Relaxed structures from a DFT study of interstitial Sc in Al3Sc (Pm-3m)

They can include metastable forms and reference structures, such as a clean host or a free molecule. Learned potentials proposed many of the starting structures, and made any amorphous part.

A periodic cell (81 Al and 28 Sc atoms), relaxed in r2SCAN:
109
Lattice="12.2599 0 0 0 12.2599 0 0 0 12.2599" pbc="T T T"
Al 2.034 2.044 0.007
Sc 8.159 0.089 0.086
Sc 8.159 4 0.087
Al 2.034 0.009 2.042
Al 4.075 2.044 2.042
Al 6.969 2.045 2.042
Al 9.347 2.045 2.042
Sc 12.161 2.044 2.042
Al 2.034 4.079 2.042
Al 6.027 4.384 2.042
Al 10.336 4.37 2.042
Al 0.068 6.163 2.042
Al 4.02 6.166 2.042
Al 8.184 6.165 2.042
Al 2.052 8.174 2.042
Al 6.124 8.174 2.042
Al 10.217 8.174 2.042
Al 0.069 10.185 2.042
Al 4.02 10.183 2.042
Al 8.184 10.184 2.042
Al 6.027 11.966 2.042
Al 10.336 11.979 2.042
Sc 8.158 0.089 3.998
Sc 8.159 4 3.998
Al 2.034 2.044 4.077
Sc 4.067 4.114 4.112
Al 2.056 6.149 4.104
Al 6.135 6.148 4.116
Al 10.204 6.152 4.113
Sc 0.007 8.175 4.092
Sc 4.089 8.174 4.097
Sc 8.172 8.174 4.096
Al 2.057 10.199 4.104
Al 6.135 10.2 4.116
Al 10.204 10.196 4.114
Sc 4.067 12.235 4.112
Sc 0.034 4.173 4.171
Sc 0.034 12.175 4.171
Al 6.027 2.044 4.381
Al 10.336 2.044 4.367
Al 2.057 4.106 6.147
Al 6.135 4.118 6.146
Al 10.204 4.116 6.15
Al 4.092 6.141 6.139
Al 8.171 6.114 6.111
Al 2.048 8.174 6.144
Al 6.138 8.174 6.137
Al 10.211 8.174 6.136
Al 4.091 10.207 6.139
Al 8.171 10.235 6.111
Al 2.057 12.242 6.147
Al 6.135 12.23 6.146
Al 0.068 2.044 6.161
Al 4.02 2.045 6.163
Al 8.184 2.044 6.163
Al 0.005 6.155 6.153
Al 0.005 10.193 6.153
Al 10.204 12.233 6.15
Al 2.052 2.044 8.172
Al 6.124 2.044 8.172
Al 10.217 2.044 8.172
Sc 0.007 4.094 8.172
Sc 4.089 4.099 8.172
Sc 8.171 4.098 8.172
Al 2.048 6.146 8.172
Al 6.138 6.14 8.172
Al 10.211 6.139 8.172
Sc 4.114 8.174 8.172
Sc 8.172 8.175 8.172
Sc 12.243 8.174 8.172
Al 2.048 10.203 8.172
Al 6.138 10.209 8.172
Al 10.211 10.21 8.172
Sc 4.089 12.25 8.172
Sc 0.006 12.255 8.172
Sc 8.171 12.25 8.172
Al 0.069 2.045 10.182
Al 4.02 2.044 10.181
Al 8.184 2.044 10.181
Al 2.057 4.106 10.197
Al 6.135 4.118 10.198
Al 10.205 4.116 10.194
Al 4.092 6.142 10.205
Al 8.171 6.113 10.233
Al 0.005 6.155 10.191
Al 2.048 8.174 10.201
Al 6.138 8.174 10.207
Al 10.211 8.174 10.208
Al 0.005 10.193 10.191
Al 4.092 10.207 10.205
Al 8.171 10.235 10.233
Al 2.057 12.242 10.196
Al 6.135 12.231 10.198
Al 10.204 12.233 10.194
Al 6.027 2.044 11.963
Al 10.337 2.044 11.976
Sc 4.067 4.114 12.233
Sc 0.034 4.173 12.173
Al 2.057 6.15 12.24
Al 6.135 6.148 12.228
Al 10.204 6.152 12.231
Sc 4.089 8.175 12.247
Sc 8.171 8.174 12.248
Al 2.057 10.199 12.24
Al 6.135 10.201 12.228
Al 10.204 10.196 12.231
Sc 0.034 12.175 12.172
Sc 4.067 12.235 12.232
Sc 0.007 8.174 12.252

A periodic cell (81 Al and 28 Sc atoms), relaxed in r2SCAN:
109
Lattice="12.2599 0 0 0 12.2599 0 0 0 12.2599" pbc="T T T"
Sc 4.037 0.05 0.048
Sc 0.05 0.05 0.049
Sc 0.051 4.036 0.049
Sc 4.037 4.037 0.049
Sc 8.174 8.173 0.001
Sc 2.043 2.043 2.042
Al 4.62 2.043 2.042
Al 8.174 2.043 2.042
Al 11.725 2.043 2.042
Al 6.195 4.154 2.042
Al 10.152 4.154 2.042
Al 2.044 4.621 2.042
Al 8.173 6.142 2.042
Al 4.154 6.195 2.042
Al 12.192 6.194 2.042
Al 2.044 8.173 2.042
Al 6.143 8.174 2.042
Al 10.205 8.173 2.042
Al 4.155 10.152 2.042
Al 8.174 10.204 2.042
Al 12.193 10.152 2.042
Al 2.044 11.726 2.042
Al 6.195 12.193 2.042
Al 10.152 12.192 2.042
Sc 0.05 0.05 4.035
Sc 4.037 0.05 4.035
Sc 0.051 4.036 4.035
Sc 4.037 4.036 4.035
Sc 8.174 4.114 4.112
Al 6.121 6.121 4.098
Al 10.226 6.121 4.098
Sc 4.114 8.174 4.112
Sc 8.174 8.173 4.084
Sc 12.234 8.173 4.112
Al 6.122 10.225 4.098
Al 10.226 10.225 4.098
Sc 8.173 12.233 4.112
Al 6.195 2.044 4.153
Al 10.152 2.043 4.153
Al 2.044 6.194 4.153
Al 2.044 10.152 4.153
Al 2.044 2.043 4.619
Al 8.173 2.043 6.141
Al 6.121 4.098 6.12
Al 10.226 4.099 6.12
Al 4.099 6.121 6.12
Al 8.174 6.136 6.136
Al 12.248 6.121 6.12
Al 2.044 8.173 6.141
Al 6.137 8.173 6.135
Al 10.21 8.173 6.135
Al 4.099 10.225 6.12
Al 8.174 10.21 6.135
Al 12.248 10.225 6.12
Al 6.122 12.248 6.12
Al 10.226 12.248 6.12
Al 4.154 2.043 6.193
Al 12.193 2.043 6.193
Al 2.044 4.154 6.193
Al 2.044 12.193 6.193
Sc 8.174 0.002 8.172
Al 2.043 2.043 8.172
Al 6.143 2.043 8.172
Al 10.205 2.043 8.172
Sc 4.114 4.114 8.172
Sc 8.174 4.084 8.172
Sc 12.234 4.114 8.172
Al 2.044 6.142 8.172
Al 6.137 6.136 8.172
Al 10.21 6.137 8.172
Sc 0.002 8.173 8.172
Sc 4.085 8.173 8.172
Sc 8.173 8.174 8.172
Al 2.044 10.204 8.172
Al 6.137 10.21 8.172
Al 10.21 10.21 8.172
Sc 4.114 12.233 8.172
Sc 12.234 12.233 8.172
Al 4.155 2.044 10.151
Al 8.174 2.043 10.203
Al 12.193 2.043 10.15
Al 6.122 4.099 10.224
Al 10.226 4.099 10.224
Al 2.044 4.154 10.151
Al 4.099 6.121 10.224
Al 8.174 6.137 10.209
Al 12.248 6.121 10.224
Al 2.044 8.173 10.203
Al 6.137 8.173 10.209
Al 10.21 8.173 10.209
Al 4.099 10.225 10.224
Al 8.174 10.21 10.209
Al 12.248 10.225 10.224
Al 2.043 12.192 10.151
Al 6.122 12.248 10.224
Al 10.226 12.248 10.224
Al 2.044 2.043 11.724
Al 6.195 2.043 12.192
Al 10.152 2.043 12.191
Sc 8.173 4.113 12.232
Al 6.122 6.121 12.247
Al 10.226 6.121 12.247
Al 2.044 6.195 12.191
Sc 4.114 8.174 12.232
Sc 12.233 8.173 12.232
Al 2.044 10.152 12.191
Al 6.122 10.225 12.247
Al 10.226 10.225 12.247
Sc 8.174 12.233 12.232

A periodic cell (81 Al and 28 Sc atoms), relaxed in r2SCAN:
109
Lattice="12.2599 0 0 0 12.2599 0 0 0 12.2599" pbc="T T T"
Sc 4.137 4.119 0.013
Sc 8.124 4.119 0.013
Al 2.05 6.147 0.026
Al 6.13 6.149 0.018
Al 10.21 6.149 0.029
Sc 0.001 8.174 0.015
Sc 4.093 8.174 0.009
Sc 8.166 8.174 0.009
Al 2.05 10.201 0.026
Al 6.13 10.2 0.018
Al 10.21 10.2 0.029
Sc 4.137 12.229 0.013
Sc 8.124 12.229 0.013
Al 2.167 2.044 0.264
Al 10.094 2.044 0.274
Al 0 6.092 2.017
Al 2.048 8.174 2.046
Al 10.212 8.174 2.047
Al 0 10.257 2.017
Sc 0.002 2.044 2.096
Al 4.143 2.044 2.08
Al 8.115 2.044 2.081
Al 2.047 4.111 2.054
Al 6.13 4.108 2.054
Al 10.213 4.112 2.056
Al 4.086 6.139 2.051
Al 8.173 6.139 2.051
Al 6.13 8.174 2.054
Al 4.086 10.209 2.051
Al 8.173 10.209 2.051
Al 2.047 12.237 2.054
Al 6.13 12.24 2.054
Al 10.213 12.237 2.056
Al 2.064 2.044 4.104
Al 6.13 2.044 4.085
Al 10.197 2.044 4.104
Sc 4.108 4.107 4.095
Sc 8.152 4.107 4.094
Sc 0.001 4.162 4.141
Al 2.053 6.146 4.083
Al 6.13 6.149 4.087
Al 10.208 6.146 4.083
Sc 0 8.174 4.073
Sc 4.071 8.174 4.086
Sc 8.189 8.174 4.086
Al 2.053 10.202 4.083
Al 6.13 10.2 4.087
Al 10.208 10.202 4.083
Sc 0.001 12.187 4.141
Sc 4.108 12.241 4.095
Sc 8.152 12.241 4.094
Al 0.002 2.044 6.066
Al 4.15 2.044 6.091
Al 8.108 2.044 6.09
Al 2.054 4.124 6.121
Al 6.13 4.109 6.126
Al 10.207 4.126 6.119
Al 4.093 6.144 6.123
Al 8.167 6.144 6.124
Al 2.04 8.174 6.122
Al 6.13 8.174 6.119
Al 10.22 8.174 6.122
Al 4.093 10.204 6.123
Al 8.167 10.204 6.124
Al 2.054 12.224 6.121
Al 6.13 12.239 6.126
Al 10.207 12.222 6.119
Al 0 6.127 6.16
Al 0 10.221 6.16
Al 2.151 2.044 7.872
Al 10.111 2.044 7.858
Al 2.042 6.149 8.143
Al 10.218 6.151 8.141
Al 2.042 10.2 8.143
Al 10.218 10.198 8.141
Al 6.13 2.044 8.177
Sc 4.119 4.111 8.152
Sc 8.143 4.111 8.153
Al 6.13 6.144 8.154
Sc 0.001 8.174 8.164
Sc 4.093 8.174 8.162
Sc 8.167 8.174 8.161
Al 6.13 10.205 8.154
Sc 4.119 12.237 8.153
Sc 8.143 12.238 8.153
Sc 12.258 0.101 8.26
Sc 12.258 3.987 8.26
Al 1.188 2.044 10.195
Al 4.077 2.044 10.219
Al 8.174 2.044 10.219
Al 11.039 2.044 10.192
Al 6.13 4.091 10.211
Al 2.159 4.371 10.213
Al 10.102 4.383 10.213
Al 0.002 6.175 10.206
Al 4.152 6.173 10.214
Al 8.106 6.174 10.214
Al 2.053 8.174 10.217
Al 6.129 8.174 10.215
Al 10.207 8.174 10.217
Al 0.001 10.174 10.206
Al 4.152 10.175 10.214
Al 8.106 10.174 10.214
Al 2.159 11.977 10.213
Al 10.102 11.965 10.213
Al 6.13 12.257 10.211
Sc 12.258 0.053 12.102
Sc 12.258 4.035 12.102
Al 6.13 2.044 12.258

A periodic cell (81 Al and 28 Sc atoms), relaxed in r2SCAN:
109
Lattice="12.2599 0 0 0 12.2599 0 0 0 12.2599" pbc="T T T"
Sc 4.108 4.115 0.026
Al 2.058 6.139 0.022
Al 6.131 6.138 0.025
Sc 0.02 8.174 0.037
Sc 4.095 8.174 0.008
Sc 8.156 8.174 0.032
Al 2.058 10.209 0.022
Al 6.131 10.21 0.025
Sc 4.108 12.233 0.026
Al 2.111 2.044 0.092
Al 6.084 2.044 0.087
Al 10.21 6.184 0.091
Al 10.21 10.164 0.091
Al 10.202 2.044 0.297
Sc 0.047 2.044 2.118
Al 4.082 2.044 2.075
Al 8.155 2.044 2.086
Al 2.056 4.12 2.057
Al 6.135 4.101 2.056
Al 10.223 4.106 2.085
Al 0.015 6.121 2.052
Al 4.09 6.142 2.066
Al 8.166 6.13 2.057
Al 2.065 8.174 2.064
Al 6.126 8.174 2.067
Al 10.212 8.174 2.073
Al 0.015 10.227 2.052
Al 4.09 10.206 2.066
Al 8.166 10.219 2.057
Al 2.056 12.228 2.057
Al 6.135 12.247 2.056
Al 10.223 12.242 2.085
Al 2.088 2.044 4.111
Al 6.118 2.044 4.082
Al 10.213 2.044 4.135
Sc 4.109 4.099 4.113
Sc 8.143 4.116 4.094
Sc 0.028 4.176 4.144
Al 2.07 6.149 4.106
Al 6.127 6.144 4.105
Al 10.208 6.157 4.08
Sc 0.006 8.174 4.096
Sc 4.094 8.174 4.115
Sc 8.172 8.174 4.104
Al 2.07 10.199 4.106
Al 6.127 10.204 4.105
Al 10.208 10.191 4.08
Sc 0.028 12.172 4.144
Sc 4.109 12.249 4.113
Sc 8.143 12.232 4.094
Al 0.134 2.044 6.044
Al 4.096 2.044 6.136
Al 8.058 2.044 6.066
Al 10.207 4.219 6.075
Al 4.096 6.14 6.147
Al 2.055 8.174 6.146
Al 6.129 8.174 6.145
Al 10.219 8.174 6.134
Al 4.096 10.208 6.147
Al 10.207 12.129 6.075
Al 2.057 4.102 6.161
Al 6.141 4.102 6.157
Al 0.016 6.141 6.167
Al 8.16 6.132 6.155
Al 0.016 10.207 6.167
Al 8.16 10.216 6.155
Al 2.057 12.246 6.161
Al 6.141 12.246 6.157
Al 10.225 2.044 7.49
Al 2.108 2.044 8.134
Al 6.091 2.044 8.148
Al 10.22 6.183 8.14
Al 10.22 10.165 8.14
Sc 8.234 0.057 8.223
Sc 12.205 0.072 8.226
Sc 8.234 4.031 8.223
Sc 12.205 4.016 8.226
Sc 4.098 4.107 8.176
Al 2.038 6.12 8.181
Al 6.147 6.122 8.18
Sc 0.022 8.174 8.176
Sc 4.092 8.174 8.188
Sc 8.158 8.174 8.174
Al 2.038 10.227 8.181
Al 6.147 10.226 8.18
Sc 4.098 12.241 8.176
Al 10.254 2.044 9.96
Al 4.088 2.044 10.237
Al 6.09 4.146 10.227
Al 2.108 4.152 10.227
Al 4.097 6.148 10.229
Al 0.061 6.184 10.222
Al 8.11 6.182 10.228
Al 2.063 8.174 10.23
Al 6.119 8.174 10.228
Al 10.219 8.174 10.237
Al 0.061 10.164 10.222
Al 4.097 10.2 10.229
Al 8.11 10.166 10.228
Al 2.108 12.196 10.227
Al 6.09 12.202 10.227
Al 0.493 2.044 10.277
Al 7.74 2.044 10.27
Al 10.205 4.548 10.264
Al 10.205 11.8 10.264
Sc 12.253 4.123 12.201
Sc 12.253 12.225 12.201
Sc 8.165 4.09 12.253
Sc 8.165 12.258 12.253

A periodic cell (81 Al and 28 Sc atoms), relaxed in r2SCAN:
109
Lattice="12.2599 0 0 0 12.2599 0 0 0 12.2599" pbc="T T T"
Sc 0.06 8.231 0.07
Sc 4.03 8.228 0.055
Al 6.181 0.092 2.042
Al 10.153 0.097 2.042
Al 2.062 0.301 2.042
Al 4.109 2.091 2.042
Al 8.183 2.08 2.042
Sc 12.217 2.123 2.042
Al 2.051 4.14 2.042
Al 6.146 4.087 2.042
Al 10.176 4.116 2.042
Al 12.131 6.049 2.042
Al 4.207 6.071 2.042
Al 8.169 6.141 2.042
Al 2.04 7.495 2.042
Al 10.156 8.14 2.042
Al 6.174 8.153 2.042
Al 2.012 9.964 2.042
Al 8.176 10.243 2.042
Al 4.524 10.276 2.042
Al 11.772 10.283 2.042
Sc 0.06 8.231 4.014
Sc 4.03 8.228 4.029
Sc 8.157 0.031 4.112
Al 2.041 2.091 4.103
Al 6.129 2.061 4.099
Al 10.208 2.062 4.117
Sc 4.121 4.099 4.114
Sc 8.155 4.118 4.097
Al 6.124 6.163 4.099
Al 10.207 6.167 4.099
Sc 8.166 8.181 4.105
Al 6.174 10.232 4.144
Al 10.157 10.232 4.15
Sc 0.011 12.207 4.122
Sc 4.1 12.258 4.088
Sc 12.236 4.149 4.174
Al 2.057 6.08 4.217
Al 2.059 10.27 4.546
Al 6.133 0.03 6.135
Al 10.206 0.027 6.137
Al 4.099 2.062 6.127
Al 8.174 2.072 6.139
Al 12.249 2.058 6.119
Al 6.137 4.11 6.142
Al 10.194 4.111 6.147
Al 4.104 6.16 6.13
Al 8.168 6.152 6.138
Al 12.248 6.172 6.138
Al 6.117 8.186 6.12
Al 10.226 8.186 6.118
Al 8.167 10.234 6.146
Al 2.055 0.096 6.182
Al 2.057 4.085 6.155
Al 2.045 8.146 6.18
Al 4.154 10.233 6.18
Al 12.203 10.227 6.182
Sc 4.108 0.037 8.172
Sc 8.17 0.013 8.172
Sc 12.244 0.043 8.172
Al 2.053 2.078 8.172
Al 6.138 2.072 8.172
Al 10.199 2.07 8.172
Sc 4.092 4.109 8.172
Sc 8.17 4.12 8.172
Sc 12.258 4.101 8.172
Al 2.045 6.139 8.172
Al 6.136 6.15 8.172
Al 10.209 6.151 8.172
Sc 4.106 8.179 8.172
Sc 8.172 8.194 8.172
Sc 12.242 8.182 8.172
Al 2.046 10.242 8.172
Al 6.145 10.234 8.172
Al 10.201 10.236 8.172
Al 6.133 0.03 10.208
Al 10.206 0.027 10.207
Al 2.055 0.096 10.162
Al 4.099 2.062 10.216
Al 8.174 2.072 10.204
Al 12.249 2.058 10.225
Al 2.057 4.085 10.189
Al 6.137 4.11 10.202
Al 10.194 4.111 10.196
Al 4.104 6.16 10.214
Al 8.168 6.152 10.206
Al 12.248 6.172 10.205
Al 2.045 8.146 10.163
Al 6.117 8.186 10.224
Al 10.226 8.186 10.225
Al 4.154 10.233 10.164
Al 8.167 10.234 10.198
Al 12.203 10.227 10.162
Al 2.059 10.27 11.798
Al 2.057 6.08 12.127
Sc 8.157 0.031 12.231
Al 2.041 2.091 12.24
Al 6.129 2.061 12.245
Al 10.208 2.062 12.226
Sc 4.121 4.099 12.23
Sc 8.155 4.118 12.247
Sc 12.236 4.149 12.169
Al 6.124 6.163 12.244
Al 10.207 6.167 12.244
Sc 8.166 8.181 12.239
Al 6.174 10.232 12.2
Al 10.157 10.232 12.194
Sc 0.011 12.207 12.222
Sc 4.1 12.258 12.256

A periodic cell (81 Al and 28 Sc atoms), relaxed in r2SCAN:
109
Lattice="12.2599 0 0 0 12.2599 0 0 0 12.2599" pbc="T T T"
Al 2.017 2.022 0.007
Sc 8.152 0.066 0.086
Sc 8.152 3.977 0.086
Sc 4.151 2.021 2.042
Al 6.966 2.022 2.042
Al 9.344 2.022 2.042
Al 12.236 2.021 2.042
Al 2.017 4.056 2.042
Al 5.975 4.347 2.042
Al 10.283 4.362 2.042
Al 0.031 6.143 2.042
Al 3.982 6.14 2.042
Al 8.127 6.142 2.042
Al 1.998 8.152 2.042
Al 6.093 8.152 2.042
Al 10.187 8.152 2.042
Al 0.031 10.16 2.042
Al 3.982 10.163 2.042
Al 8.127 10.161 2.042
Al 10.283 11.942 2.042
Al 5.975 11.956 2.042
Al 2.017 12.247 2.042
Sc 8.152 0.066 3.998
Sc 8.152 3.977 3.998
Al 2.017 2.021 4.077
Sc 12.243 4.091 4.111
Al 1.994 6.127 4.104
Al 6.106 6.129 4.113
Al 10.176 6.126 4.116
Sc 4.044 8.152 4.092
Sc 8.139 8.152 4.096
Sc 12.222 8.152 4.097
Al 1.994 10.176 4.104
Al 6.106 10.174 4.113
Al 10.176 10.177 4.116
Sc 12.243 12.212 4.111
Sc 4.017 4.15 4.171
Sc 4.017 12.153 4.171
Al 5.975 2.022 4.367
Al 10.283 2.022 4.382
Al 1.994 4.084 6.147
Al 6.106 4.093 6.15
Al 10.176 4.095 6.146
Al 8.139 6.091 6.111
Al 12.219 6.119 6.139
Al 2.003 8.152 6.144
Al 6.099 8.152 6.136
Al 10.173 8.152 6.137
Al 8.139 10.212 6.111
Al 12.219 10.184 6.139
Al 1.994 12.219 6.147
Al 6.106 12.21 6.15
Al 10.176 12.208 6.146
Al 0.031 2.022 6.163
Al 3.982 2.022 6.161
Al 8.127 2.021 6.163
Al 4.046 6.132 6.153
Al 4.045 10.171 6.153
Al 1.998 2.022 8.172
Al 6.093 2.021 8.172
Al 10.187 2.022 8.172
Sc 4.044 4.071 8.172
Sc 8.139 4.075 8.172
Sc 12.222 4.077 8.172
Al 2.003 6.123 8.172
Al 6.099 6.116 8.172
Al 10.173 6.117 8.172
Sc 4.068 8.152 8.172
Sc 8.138 8.152 8.172
Sc 12.197 8.152 8.172
Al 2.003 10.18 8.172
Al 6.099 10.187 8.172
Al 10.173 10.186 8.172
Sc 4.044 12.232 8.172
Sc 8.139 12.228 8.172
Sc 12.222 12.227 8.172
Al 0.031 2.021 10.181
Al 3.982 2.022 10.183
Al 8.127 2.022 10.181
Al 1.994 4.084 10.197
Al 6.106 4.093 10.194
Al 10.176 4.095 10.198
Al 4.045 6.132 10.191
Al 8.139 6.091 10.233
Al 12.219 6.119 10.205
Al 2.003 8.152 10.2
Al 6.099 8.152 10.208
Al 10.173 8.152 10.207
Al 4.045 10.171 10.191
Al 8.139 10.212 10.233
Al 12.219 10.184 10.205
Al 1.994 12.219 10.197
Al 6.106 12.21 10.194
Al 10.176 12.208 10.198
Al 5.975 2.021 11.977
Al 10.283 2.022 11.962
Sc 12.243 4.091 12.233
Sc 4.017 4.15 12.173
Al 1.994 6.127 12.24
Al 6.106 6.129 12.231
Al 10.176 6.126 12.228
Sc 8.139 8.152 12.248
Sc 12.222 8.152 12.247
Al 1.994 10.176 12.24
Al 6.106 10.174 12.231
Al 10.176 10.177 12.228
Sc 4.017 12.153 12.173
Sc 12.243 12.212 12.233
Sc 4.044 8.152 12.252

A periodic cell (96 Al and 32 Sc atoms), relaxed in r2SCAN:
128
Lattice="8.1733 8.1733 8.1733 8.1733 -8.1733 -8.1733 -8.1733 8.1733 -8.1733" pbc="T T T"
Al 2.043 -2.043 -12.26
Sc 0 0 -12.26
Al -2.043 2.043 -12.26
Al 2.043 2.043 -12.26
Al 4.087 -2.043 -10.217
Al 2.043 0 -10.217
Al 0 2.043 -10.217
Al 4.087 2.043 -10.217
Al -2.043 4.087 -10.217
Al 2.043 4.087 -10.217
Al 6.13 -6.13 -8.173
Sc 4.087 -4.087 -8.173
Al 2.043 -2.043 -8.173
Al 6.13 -2.043 -8.173
Sc 0 0 -8.173
Sc 4.087 0 -8.173
Al -2.043 2.043 -8.173
Al 2.043 2.043 -8.173
Al 6.13 2.043 -8.173
Sc -4.087 4.087 -8.173
Sc 0 4.087 -8.173
Sc 4.087 4.087 -8.173
Al -6.13 6.13 -8.173
Al -2.043 6.13 -8.173
Al 2.043 6.13 -8.173
Al 6.13 6.13 -8.173
Al 8.173 -6.13 -6.13
Al 6.13 -4.087 -6.13
Al 4.087 -2.043 -6.13
Al 8.173 -2.043 -6.13
Al 2.043 0 -6.13
Al 6.13 0 -6.13
Al 0 2.043 -6.13
Al 4.087 2.043 -6.13
Al 8.173 2.043 -6.13
Al -2.043 4.087 -6.13
Al 2.043 4.087 -6.13
Al 6.13 4.087 -6.13
Al -4.087 6.13 -6.13
Al 0 6.13 -6.13
Al 4.087 6.13 -6.13
Al 8.173 6.13 -6.13
Al -6.13 8.173 -6.13
Al -2.043 8.173 -6.13
Al 2.043 8.173 -6.13
Al 6.13 8.173 -6.13
Sc 4.087 -4.087 -4.087
Sc 8.173 -4.087 -4.087
Al 2.043 -2.043 -4.087
Al 6.13 -2.043 -4.087
Al 10.217 -2.043 -4.087
Sc 0 0 -4.087
Sc 4.087 0 -4.087
Sc 8.173 0 -4.087
Al -2.043 2.043 -4.087
Al 2.043 2.043 -4.087
Al 6.13 2.043 -4.087
Al 10.217 2.043 -4.087
Sc -4.087 4.087 -4.087
Sc 0 4.087 -4.087
Sc 4.087 4.087 -4.087
Sc 8.173 4.087 -4.087
Al -2.043 6.13 -4.087
Al 2.043 6.13 -4.087
Al 6.13 6.13 -4.087
Sc -4.087 8.173 -4.087
Sc 0 8.173 -4.087
Sc 4.087 8.173 -4.087
Al -2.043 10.217 -4.087
Al 2.043 10.217 -4.087
Al 4.087 -2.043 -2.043
Al 8.173 -2.043 -2.043
Al 12.26 -2.043 -2.043
Al 2.043 0 -2.043
Al 6.13 0 -2.043
Al 10.217 0 -2.043
Al 0 2.043 -2.043
Al 4.087 2.043 -2.043
Al 8.173 2.043 -2.043
Al 12.26 2.043 -2.043
Al -2.043 4.087 -2.043
Al 2.043 4.087 -2.043
Al 6.13 4.087 -2.043
Al 10.217 4.087 -2.043
Al 0 6.13 -2.043
Al 4.087 6.13 -2.043
Al 8.173 6.13 -2.043
Al -2.043 8.173 -2.043
Al 2.043 8.173 -2.043
Al 6.13 8.173 -2.043
Al 0 10.217 -2.043
Al 4.087 10.217 -2.043
Al -2.043 12.26 -2.043
Al 2.043 12.26 -2.043
Sc 0 0 0
Sc 4.087 0 0
Sc 8.173 0 0
Sc 12.26 0 0
Al 2.043 2.043 0
Al 6.13 2.043 0
Al 10.217 2.043 0
Sc 0 4.087 0
Sc 4.087 4.087 0
Sc 8.173 4.087 0
Al 2.043 6.13 0
Al 6.13 6.13 0
Sc 0 8.173 0
Sc 4.087 8.173 0
Al 2.043 10.217 0
Sc 0 12.26 0
Al 4.087 2.043 2.043
Al 8.173 2.043 2.043
Al 12.26 2.043 2.043
Al 2.043 4.087 2.043
Al 6.13 4.087 2.043
Al 10.217 4.087 2.043
Al 4.087 6.13 2.043
Al 8.173 6.13 2.043
Al 2.043 8.173 2.043
Al 6.13 8.173 2.043
Al 4.087 10.217 2.043
Al 2.043 12.26 2.043
Sc 4.087 4.087 4.087
Sc 8.173 4.087 4.087
Al 6.13 6.13 4.087
Sc 4.087 8.173 4.087
Al 8.173 6.13 6.13
Al 6.13 8.173 6.13

A periodic cell (96 Al and 33 Sc atoms), relaxed in r2SCAN:
129
Lattice="8.1733 8.1733 8.1733 8.1733 -8.1733 -8.1733 -8.1733 8.1733 -8.1733" pbc="T T T"
Al 2.042 -2.043 -12.274
Sc -0.01 0.009 -12.253
Al -2.036 2.047 -12.259
Al 2.021 2.056 -12.256
Sc 4.045 0.081 -12.181
Al 6.14 -4.111 -10.196
Al 4.013 -2.043 -10.184
Al 2.021 0.006 -10.205
Al 6.14 0.026 -10.196
Al -0.002 2.068 -10.194
Al 4.084 2.061 -10.201
Al -2.033 4.062 -10.238
Al 2.039 4.064 -10.228
Al -2.169 6.131 -8.457
Al 2.153 6.131 -8.454
Al 6.138 -6.126 -8.175
Sc 4.083 -4.079 -8.169
Sc 8.171 -4.085 -8.162
Al 6.128 -2.043 -8.18
Sc 4.083 -0.007 -8.169
Sc 8.171 0 -8.162
Al 2.039 2.033 -8.197
Al 6.138 2.041 -8.175
Sc 4.122 4.073 -8.188
Al -6.131 6.131 -8.161
Al 6.144 6.131 -8.172
Sc 0.013 4.18 -8.082
Sc 0.013 8.082 -8.082
Al 8.176 -6.132 -6.131
Al 6.133 -4.066 -6.131
Al 10.204 -4.059 -6.131
Al 4.085 -2.043 -6.131
Al 8.169 -2.043 -6.131
Al 2.045 0.011 -6.131
Al 6.133 -0.019 -6.131
Al 10.204 -0.027 -6.131
Al -0.008 2.012 -6.131
Al 4.147 2.009 -6.131
Al 8.176 2.047 -6.131
Al -2.169 3.804 -6.131
Al 2.153 3.808 -6.131
Al 6.144 4.089 -6.131
Sc -3.987 6.131 -6.131
Al -1.192 6.131 -6.131
Al 1.18 6.131 -6.131
Al 4.093 6.131 -6.131
Al 8.179 6.131 -6.131
Al -6.131 8.161 -6.131
Al 6.144 8.172 -6.131
Al -2.169 8.457 -6.131
Al 2.153 8.454 -6.131
Sc 0.013 4.179 -4.179
Sc 0.013 8.082 -4.18
Sc 4.083 -4.079 -4.092
Sc 8.171 -4.085 -4.1
Al 6.128 -2.043 -4.081
Al 10.218 -2.043 -4.077
Sc 4.083 -0.007 -4.092
Sc 8.171 0 -4.1
Al 2.039 2.033 -4.064
Al 6.138 2.041 -4.086
Al 10.194 2.032 -4.082
Sc 4.122 4.073 -4.073
Sc 8.164 4.079 -4.079
Al 6.144 6.131 -4.089
Sc 4.122 8.188 -4.073
Al -2.033 10.238 -4.062
Al 2.039 10.228 -4.064
Sc 12.219 4.008 -4.008
Al -2.169 6.131 -3.804
Al 2.153 6.131 -3.808
Al 4.013 -2.042 -2.078
Al 8.165 -2.043 -2.076
Al 12.321 -2.043 -2.08
Al 2.021 0.006 -2.056
Al 6.14 0.026 -2.065
Al 10.213 0.024 -2.055
Al -0.002 2.068 -2.068
Al 4.084 2.061 -2.061
Al -0.002 10.194 -2.068
Al 4.084 10.201 -2.061
Al 2.021 12.256 -2.056
Al 8.171 2.02 -2.02
Al 12.257 2.027 -2.027
Al 2.039 4.064 -2.033
Al 6.138 4.086 -2.041
Al 10.194 4.082 -2.032
Al -0.008 6.131 -2.012
Al 4.147 6.131 -2.009
Al 8.176 6.131 -2.046
Al 2.039 8.197 -2.033
Al 6.138 8.175 -2.041
Al -2.035 12.259 -2.047
Sc 4.045 0.081 -0.081
Sc 4.045 12.181 -0.081
Sc -0.01 0.009 -0.009
Sc 12.295 0.015 -0.015
Al 2.021 2.057 -0.006
Al 6.14 2.065 -0.026
Al 10.213 2.055 -0.024
Sc 4.083 4.092 0.007
Sc 8.171 4.1 0
Al 2.045 6.131 -0.011
Al 6.133 6.131 0.019
Al 10.204 6.131 0.027
Sc 4.083 8.169 0.007
Sc 8.171 8.162 0
Al 2.021 10.205 -0.006
Al 6.14 10.196 -0.026
Sc -0.01 12.253 -0.009
Al 4.013 2.078 2.043
Al 8.165 2.076 2.042
Al 12.321 2.079 2.043
Al 6.128 4.081 2.042
Al 10.218 4.077 2.043
Al 4.085 6.131 2.043
Al 8.169 6.131 2.042
Al 6.128 8.18 2.043
Al 4.013 10.184 2.043
Al 2.042 12.274 2.043
Sc 4.083 4.092 4.079
Sc 8.171 4.1 4.085
Al 6.133 6.131 4.066
Al 10.204 6.131 4.058
Sc 4.083 8.169 4.079
Sc 8.171 8.162 4.085
Al 6.14 10.196 4.111
Al 8.176 6.131 6.132
Al 6.138 8.175 6.126
